Relaxed structures from a DFT study of one Co atom on free-standing monolayer 1H-WSe2 with a vacancy of one W and all its six Se neighbours

They can include metastable forms and reference structures, such as a clean host or a free molecule. Learned potentials proposed many of the starting structures, and made any amorphous part.

A slab (Se48W26), relaxed in r2SCAN+rVV10:
74
Lattice="14.8463 8.5715 0 -14.8463 8.5715 0 0 0 17" pbc="T T F"
Se -8.181 4.743 6.839
Se -1.591 4.756 6.798
Se 1.6 4.756 6.795
Se 8.203 4.752 6.843
Se -9.943 7.58 6.796
Se -6.598 7.617 6.844
Se 6.599 7.615 6.842
Se 9.949 7.601 6.798
Se -3.278 7.65 6.842
Se 0.004 7.693 6.843
Se 3.284 7.65 6.843
Se -4.966 10.504 6.843
Se 4.968 10.507 6.844
Se -3.301 13.409 6.795
Se 3.328 13.423 6.796
Se -2.934 1.714 6.921
Se 2.911 1.687 6.916
Se -4.862 4.702 6.854
Se 4.868 4.693 6.858
Se -8.362 10.461 6.854
Se 8.361 10.462 6.854
Se -1.613 10.611 6.858
Se 1.623 10.613 6.854
Se 0.012 13.809 6.917
W -4.786 2.783 8.5
W 4.78 2.769 8.5
W -1.34 2.996 8.5
W 1.352 2.999 8.5
W -9.853 5.709 8.5
W -6.534 5.697 8.5
W -3.24 5.716 8.5
W 0.005 5.747 8.5
W 3.245 5.715 8.5
W 6.544 5.698 8.5
W 9.889 5.724 8.5
W -11.599 8.211 8.5
W 11.599 8.264 8.5
W 8.293 8.549 8.5
W -8.292 8.553 8.5
W -4.946 8.589 8.5
W 4.953 8.59 8.5
W -1.645 8.656 8.5
W 1.651 8.66 8.5
W -6.657 11.413 8.5
W 6.663 11.412 8.5
W -3.309 11.505 8.5
W 3.31 11.506 8.5
W 0.009 11.649 8.5
W -1.904 14.502 8.5
W 1.953 14.541 8.5
Se -2.934 1.714 10.079
Se 2.911 1.687 10.084
Se -4.862 4.702 10.146
Se 4.868 4.692 10.142
Se -8.362 10.461 10.146
Se 8.361 10.461 10.146
Se -1.613 10.611 10.142
Se 1.623 10.613 10.146
Se 0.012 13.808 10.084
Se -8.181 4.743 10.161
Se -1.591 4.756 10.202
Se 1.6 4.756 10.205
Se 8.203 4.752 10.157
Se -9.943 7.58 10.204
Se -6.598 7.617 10.156
Se 3.284 7.65 10.157
Se 6.599 7.615 10.158
Se 9.949 7.601 10.202
Se -3.278 7.65 10.158
Se 0.004 7.693 10.157
Se -4.966 10.504 10.157
Se 4.968 10.507 10.156
Se -3.302 13.409 10.206
Se 3.328 13.422 10.204

A slab (CoSe48W26, net moment 3 μB), relaxed in r2SCAN+rVV10:
75
Lattice="14.8463 8.5715 0 -14.8463 8.5715 0 0 0 17" pbc="T T F"
Se 1.579 4.759 6.79
Se -9.962 7.583 6.796
Se 9.956 7.617 6.84
Se -3.305 13.41 6.831
Se 3.257 13.452 6.827
Se 2.967 1.717 6.899
Se -8.218 4.748 6.858
Se -4.88 4.688 6.874
Se -1.594 4.66 6.852
Se 4.862 4.695 6.872
Se 8.198 4.755 6.865
Se -6.606 7.605 6.859
Se -3.285 7.618 6.862
Se 6.585 7.62 6.862
Se -0.02 7.671 6.86
Se 3.266 7.656 6.855
Se 11.892 10.272 6.92
Se -8.369 10.466 6.872
Se -4.976 10.493 6.863
Se 4.941 10.52 6.864
Se 8.341 10.463 6.879
Se -1.63 10.597 6.881
Se 1.599 10.606 6.869
Se -0.018 13.792 6.918
W -4.79 2.771 8.523
W -1.296 2.825 8.53
W 4.749 2.76 8.51
W 1.383 2.954 8.497
W -9.899 5.724 8.514
W -6.558 5.687 8.517
W -3.25 5.678 8.518
W -0.01 5.717 8.51
W 3.233 5.712 8.503
W 6.534 5.699 8.518
W 9.881 5.731 8.521
W -11.641 8.253 8.502
W 11.638 8.299 8.533
W -8.305 8.551 8.507
W -4.953 8.572 8.518
W -1.661 8.636 8.518
W 4.932 8.596 8.516
W 8.275 8.553 8.522
W 1.627 8.651 8.513
W -6.665 11.413 8.519
W 6.639 11.421 8.52
W -3.323 11.496 8.519
W 3.271 11.519 8.515
W -0.006 11.649 8.52
W -1.872 14.512 8.524
W 1.869 14.622 8.52
Co 0.705 0.576 8.921
Se 11.884 10.268 10.133
Se -0.026 13.798 10.116
Se 2.876 1.674 10.154
Se -4.882 4.693 10.167
Se -1.586 4.668 10.184
Se 1.594 4.745 10.198
Se 4.847 4.695 10.153
Se -8.221 4.753 10.176
Se 8.193 4.753 10.174
Se -9.967 7.603 10.202
Se -6.613 7.609 10.168
Se -3.286 7.619 10.175
Se 3.264 7.646 10.166
Se 6.579 7.618 10.175
Se 9.945 7.611 10.21
Se -0.016 7.665 10.167
Se -8.376 10.456 10.156
Se -4.978 10.491 10.174
Se 4.938 10.518 10.17
Se 8.337 10.464 10.167
Se -1.63 10.595 10.16
Se 1.601 10.602 10.164
Se -3.31 13.408 10.21
Se 3.259 13.452 10.2

A slab (CoSe48W26, net moment 3 μB), relaxed in r2SCAN+rVV10:
75
Lattice="14.8463 8.5715 0 -14.8463 8.5715 0 0 0 17" pbc="T T F"
Se -1.607 4.683 6.825
Se 1.604 4.705 6.813
Se -10.057 7.613 6.844
Se -6.639 7.597 6.846
Se -3.304 7.603 6.843
Se -0.007 7.626 6.842
Se 3.291 7.61 6.843
Se 6.622 7.598 6.846
Se 10.017 7.608 6.836
Se -4.961 10.481 6.843
Se -1.637 10.526 6.848
Se 1.625 10.527 6.847
Se 4.953 10.483 6.844
Se -6.599 13.315 6.844
Se 6.585 13.321 6.849
Se -3.219 13.415 6.841
Se 3.219 13.403 6.828
Se -2.955 1.716 6.892
Se 2.955 1.732 6.882
Se -4.906 4.682 6.857
Se 4.897 4.688 6.856
Se -8.35 10.448 6.858
Se 8.336 10.45 6.852
Se -0.013 13.581 6.853
W 4.783 2.763 8.5
W -1.333 2.869 8.5
W 1.353 2.903 8.5
W -6.588 5.68 8.5
W -3.271 5.673 8.5
W -0.001 5.69 8.5
W 3.265 5.68 8.5
W 6.58 5.679 8.5
W -11.805 8.347 8.5
W 11.739 8.316 8.5
W -8.334 8.542 8.5
W 8.311 8.547 8.5
W -4.97 8.56 8.5
W -1.656 8.59 8.5
W 1.642 8.593 8.5
W 4.956 8.563 8.5
W 10.044 11.33 8.5
W -6.639 11.404 8.5
W 6.632 11.405 8.5
W -3.295 11.464 8.5
W -0.005 11.533 8.5
W 3.284 11.464 8.5
W -4.909 14.281 8.5
W 4.885 14.283 8.5
W -1.697 14.539 8.5
W 1.676 14.496 8.5
Co 0.348 16.61 8.502
Se -2.955 1.716 10.108
Se 2.955 1.732 10.118
Se -4.906 4.682 10.143
Se 4.897 4.688 10.144
Se -8.349 10.448 10.143
Se 8.336 10.45 10.148
Se -0.013 13.582 10.147
Se -1.607 4.683 10.174
Se 1.604 4.705 10.187
Se -10.057 7.613 10.156
Se -6.639 7.597 10.154
Se -3.304 7.603 10.156
Se -0.007 7.626 10.158
Se 3.291 7.61 10.157
Se 6.622 7.598 10.154
Se 10.017 7.608 10.164
Se -4.961 10.481 10.156
Se -1.637 10.526 10.152
Se 1.625 10.527 10.153
Se 4.953 10.483 10.156
Se -6.599 13.315 10.155
Se 6.585 13.321 10.151
Se -3.219 13.415 10.159
Se 3.218 13.403 10.172

A slab (CoSe48W26, net moment 3 μB), relaxed in r2SCAN+rVV10:
75
Lattice="14.8463 8.5715 0 -14.8463 8.5715 0 0 0 17" pbc="T T F"
Se -1.604 4.679 6.834
Se 1.603 4.68 6.831
Se -8.263 4.77 6.848
Se 8.234 4.758 6.841
Se -10.044 7.642 6.839
Se -6.63 7.604 6.847
Se -3.297 7.614 6.843
Se -0.004 7.632 6.842
Se 3.279 7.625 6.842
Se 6.604 7.619 6.843
Se 9.992 7.62 6.834
Se -4.965 10.49 6.842
Se 4.945 10.51 6.847
Se -3.252 13.414 6.83
Se 3.205 13.448 6.839
Se -2.943 1.699 6.884
Se 3.011 1.769 6.863
Se -4.895 4.688 6.852
Se 4.895 4.715 6.85
Se -8.337 10.465 6.852
Se -1.636 10.545 6.85
Se 8.338 10.466 6.852
Se 1.614 10.558 6.852
Se -0.027 13.648 6.863
W -4.794 2.767 8.5
W -1.332 2.841 8.501
W 1.369 2.832 8.5
W 4.809 2.793 8.499
W -9.957 5.748 8.499
W -6.579 5.683 8.499
W -3.269 5.683 8.5
W 0.003 5.694 8.5
W 3.261 5.694 8.5
W 6.573 5.699 8.499
Co -14.348 8.285 8.495
W 11.719 8.304 8.501
W -11.786 8.41 8.499
W -8.321 8.559 8.499
W -4.964 8.57 8.499
W -1.65 8.601 8.5
W 1.635 8.612 8.5
W 4.942 8.584 8.499
W 8.29 8.56 8.5
W -6.641 11.42 8.499
W 6.635 11.427 8.499
W -3.301 11.471 8.5
W 3.273 11.498 8.499
W -0.015 11.581 8.499
W -4.93 14.293 8.5
W -1.768 14.54 8.499
W 1.669 14.573 8.499
Se -2.946 1.7 10.117
Se 3.013 1.768 10.136
Se -4.896 4.689 10.147
Se 4.895 4.714 10.148
Se -8.263 4.77 10.15
Se -8.337 10.465 10.146
Se -1.636 10.546 10.149
Se 8.337 10.466 10.147
Se 1.614 10.558 10.147
Se -0.026 13.649 10.136
Se -1.604 4.68 10.167
Se 1.603 4.68 10.17
Se 8.234 4.757 10.158
Se -10.043 7.642 10.16
Se -6.63 7.604 10.152
Se -3.297 7.614 10.156
Se -0.004 7.633 10.158
Se 3.279 7.625 10.157
Se 6.603 7.619 10.156
Se 9.991 7.619 10.166
Se -4.965 10.49 10.157
Se 4.945 10.51 10.151
Se -3.252 13.414 10.169
Se 3.206 13.448 10.16

A slab (CoSe48W26, net moment 1 μB), relaxed in r2SCAN+rVV10:
75
Lattice="14.8463 8.5715 0 -14.8463 8.5715 0 0 0 17" pbc="T T F"
Se 1.58 4.633 6.845
Se -4.901 4.723 6.847
Se -1.613 4.665 6.828
Se -8.229 4.759 6.842
Se 8.249 4.777 6.845
Se -9.954 7.615 6.813
Se -6.594 7.624 6.843
Se -3.275 7.626 6.844
Se -0.001 7.62 6.848
Se 3.276 7.601 6.846
Se 6.613 7.612 6.844
Se 10.025 7.654 6.84
Se -4.939 10.514 6.846
Se 4.949 10.486 6.843
Se 8.314 10.469 6.848
Se 3.27 13.415 6.825
Se -3.232 13.451 6.837
Se -3.076 1.778 6.853
Se 4.89 4.694 6.857
Se -11.854 10.27 6.882
Se -8.322 10.475 6.856
Se -1.612 10.573 6.852
Se 1.618 10.559 6.857
Se 0.026 13.732 6.892
Co -0.294 0.568 8.501
W -4.846 2.808 8.5
W -1.439 2.783 8.5
W 1.339 2.752 8.5
W -9.903 5.732 8.5
W -6.568 5.704 8.5
W -3.26 5.691 8.5
W -0.018 5.668 8.5
W 3.247 5.661 8.5
W 6.573 5.697 8.5
W 9.93 5.758 8.5
W -11.64 8.297 8.5
W 11.759 8.412 8.5
W -8.278 8.566 8.5
W -4.936 8.59 8.5
W -1.637 8.619 8.5
W 1.641 8.604 8.5
W 4.945 8.565 8.5
W 8.298 8.564 8.5
W -10.046 11.339 8.5
W -6.622 11.437 8.5
W 6.627 11.42 8.5
W -3.272 11.502 8.5
W 3.294 11.48 8.5
W 0.004 11.611 8.5
W -1.757 14.589 8.5
W 1.835 14.557 8.5
Se -3.076 1.778 10.147
Se 4.89 4.694 10.143
Se -11.854 10.27 10.118
Se -8.322 10.475 10.144
Se -1.612 10.573 10.148
Se 1.618 10.559 10.143
Se 0.026 13.732 10.109
Se 1.58 4.633 10.155
Se -4.901 4.723 10.153
Se -1.613 4.665 10.172
Se -8.229 4.759 10.158
Se 8.249 4.777 10.155
Se -9.954 7.615 10.187
Se -6.594 7.624 10.157
Se -3.275 7.626 10.156
Se -0.001 7.62 10.152
Se 3.276 7.601 10.154
Se 6.613 7.612 10.156
Se 10.025 7.654 10.16
Se -4.939 10.514 10.154
Se 4.949 10.486 10.157
Se 8.314 10.469 10.152
Se 3.27 13.415 10.175
Se -3.232 13.451 10.163

A slab (CoSe48W26, net moment 3 μB), relaxed in r2SCAN+rVV10:
75
Lattice="14.8463 8.5715 0 -14.8463 8.5715 0 0 0 17" pbc="T T F"
Se -1.619 4.649 6.841
Se -4.912 4.724 6.848
Se 1.58 4.662 6.836
Se -8.238 4.762 6.842
Se 8.244 4.778 6.848
Se -9.988 7.62 6.825
Se -6.61 7.629 6.843
Se -3.289 7.625 6.843
Se -0.016 7.627 6.844
Se 3.269 7.607 6.846
Se 6.602 7.61 6.844
Se 9.998 7.652 6.828
Se -4.948 10.52 6.846
Se 4.944 10.485 6.843
Se 8.304 10.47 6.847
Se 3.272 13.399 6.813
Se -3.225 13.472 6.844
Se -3.078 1.79 6.853
Se 4.882 4.697 6.852
Se -11.884 10.27 6.892
Se -8.339 10.477 6.857
Se -1.623 10.576 6.857
Se 1.611 10.556 6.856
Se 0.023 13.716 6.882
W -4.856 2.808 8.5
W -1.407 2.769 8.5
W 1.332 2.817 8.5
W 4.79 2.777 8.499
W -9.918 5.726 8.5
W -6.579 5.709 8.5
W -3.271 5.69 8.5
W -0.024 5.681 8.5
W 3.247 5.67 8.5
W 6.561 5.695 8.5
W 9.927 5.769 8.5
W -11.696 8.289 8.5
W 11.716 8.442 8.5
Co 14.212 8.533 8.501
W -8.298 8.565 8.5
W -4.949 8.593 8.5
W -1.651 8.617 8.5
W 1.628 8.603 8.5
W 4.937 8.567 8.5
W 8.286 8.564 8.5
W -6.633 11.435 8.5
W 6.62 11.422 8.5
W -3.282 11.516 8.5
W 3.286 11.473 8.5
W 0.001 11.617 8.5
W 1.838 14.517 8.5
W -1.716 14.619 8.5
Se -3.078 1.79 10.147
Se 4.882 4.696 10.148
Se -11.883 10.27 10.108
Se -8.339 10.478 10.143
Se -1.623 10.576 10.142
Se 1.611 10.556 10.144
Se 0.023 13.716 10.118
Se -1.619 4.65 10.159
Se -4.912 4.724 10.152
Se 1.58 4.662 10.164
Se -8.238 4.762 10.158
Se 8.244 4.777 10.151
Se -9.987 7.62 10.175
Se -6.61 7.629 10.156
Se -3.289 7.625 10.156
Se -0.016 7.627 10.155
Se 3.269 7.607 10.154
Se 6.602 7.61 10.156
Se 9.998 7.652 10.172
Se -4.948 10.52 10.154
Se 4.944 10.485 10.157
Se 8.304 10.47 10.153
Se 3.272 13.399 10.187
Se -3.226 13.472 10.156

A slab (CoSe48W26, net moment 1 μB), relaxed in r2SCAN+rVV10:
75
Lattice="14.8463 8.5715 0 -14.8463 8.5715 0 0 0 17" pbc="T T F"
Se -1.619 4.655 6.833
Se 1.591 4.666 6.835
Se -10.001 7.606 6.826
Se -6.616 7.607 6.847
Se -3.291 7.611 6.842
Se -0.009 7.614 6.845
Se 3.284 7.598 6.843
Se 6.618 7.596 6.845
Se 10.029 7.634 6.838
Se -4.95 10.5 6.849
Se 4.955 10.474 6.843
Se 6.604 13.317 6.843
Se -3.214 13.441 6.839
Se 3.249 13.395 6.83
Se -3.015 1.749 6.857
Se -4.904 4.699 6.85
Se 4.89 4.677 6.857
Se -11.905 10.265 6.887
Se -8.342 10.456 6.853
Se -1.626 10.545 6.851
Se 1.622 10.531 6.854
Se 8.328 10.453 6.852
Se -6.592 13.331 6.85
Se 0.025 13.641 6.87
W -1.379 2.797 8.5
W 1.336 2.826 8.5
W -6.579 5.684 8.5
W -3.27 5.679 8.5
W -0.021 5.67 8.5
W 3.256 5.667 8.5
W 6.574 5.68 8.5
W 9.947 5.741 8.5
W -11.719 8.276 8.5
W 11.775 8.398 8.5
Co 14.319 8.367 8.501
W 8.307 8.546 8.5
W -8.306 8.551 8.5
W -4.951 8.572 8.5
W -1.65 8.597 8.5
W 1.64 8.585 8.5
W 4.951 8.555 8.5
W -10.058 11.322 8.5
W -6.639 11.415 8.5
W 6.632 11.406 8.5
W 10.025 11.352 8.5
W -3.277 11.488 8.5
W 3.292 11.456 8.5
W 0 11.567 8.5
W 4.921 14.283 8.5
W 1.773 14.52 8.5
W -1.687 14.564 8.5
Se -3.015 1.749 10.144
Se 4.89 4.677 10.143
Se -11.905 10.264 10.113
Se -8.343 10.456 10.147
Se -1.626 10.545 10.15
Se 1.622 10.531 10.147
Se 8.327 10.453 10.149
Se 0.026 13.641 10.13
Se -4.904 4.699 10.151
Se -1.619 4.655 10.167
Se 1.591 4.666 10.165
Se -10.001 7.606 10.174
Se -6.616 7.607 10.154
Se -3.291 7.611 10.159
Se -0.009 7.614 10.156
Se 3.284 7.598 10.158
Se 6.618 7.596 10.156
Se 10.029 7.634 10.162
Se -4.95 10.5 10.152
Se 4.955 10.475 10.157
Se -6.592 13.331 10.151
Se 6.604 13.317 10.158
Se -3.214 13.441 10.162
Se 3.249 13.395 10.171

A slab (Se48W26), relaxed in r2SCAN+rVV10:
74
Lattice="14.8463 8.5715 0 -14.8463 8.5715 0 0 0 17" pbc="T T F"
Se -8.207 4.738 6.842
Se -1.604 4.743 6.795
Se 1.585 4.743 6.798
Se 8.176 4.73 6.838
Se -9.954 7.588 6.798
Se -6.604 7.602 6.841
Se -3.289 7.637 6.843
Se 3.273 7.637 6.842
Se 6.594 7.603 6.843
Se 9.939 7.567 6.796
Se -0.008 7.68 6.843
Se -4.973 10.494 6.843
Se 4.962 10.49 6.842
Se -3.333 13.409 6.796
Se 3.297 13.395 6.794
Se 2.929 1.7 6.921
Se -4.872 4.679 6.857
Se 4.857 4.688 6.853
Se 11.933 10.245 6.917
Se -8.366 10.448 6.854
Se 8.358 10.448 6.853
Se -1.627 10.599 6.853
Se 1.608 10.597 6.857
Se -0.017 13.795 6.916
W 4.781 2.771 8.499
W -1.357 2.986 8.501
W 1.335 2.983 8.5
W -9.893 5.71 8.499
W -6.548 5.685 8.499
W -3.25 5.702 8.5
W -0.009 5.734 8.5
W 3.235 5.703 8.5
W 6.53 5.683 8.499
W 9.849 5.696 8.499
W 11.595 8.199 8.5
W -11.604 8.252 8.499
W -8.297 8.535 8.499
W 8.287 8.54 8.499
W -4.958 8.578 8.499
W -1.655 8.647 8.5
W 1.641 8.643 8.499
W 4.942 8.575 8.499
W 10.062 11.328 8.5
W -6.668 11.399 8.499
W 6.652 11.4 8.499
W -3.315 11.492 8.499
W 3.305 11.491 8.499
W -0.013 11.636 8.499
W -1.957 14.529 8.499
W 1.899 14.489 8.499
Se 2.93 1.7 10.078
Se -4.872 4.679 10.141
Se 4.857 4.688 10.145
Se 11.93 10.246 10.084
Se -8.366 10.448 10.144
Se 8.357 10.448 10.145
Se -1.627 10.6 10.145
Se 1.608 10.598 10.141
Se -0.016 13.795 10.082
Se -8.207 4.738 10.155
Se -1.605 4.744 10.206
Se 1.586 4.743 10.202
Se 8.176 4.73 10.161
Se -9.953 7.587 10.201
Se -6.604 7.602 10.157
Se -3.289 7.638 10.156
Se 3.273 7.637 10.157
Se 6.594 7.603 10.156
Se 9.938 7.566 10.204
Se -0.008 7.68 10.157
Se -4.973 10.494 10.156
Se 4.962 10.49 10.156
Se -3.333 13.409 10.203
Se 3.298 13.395 10.204
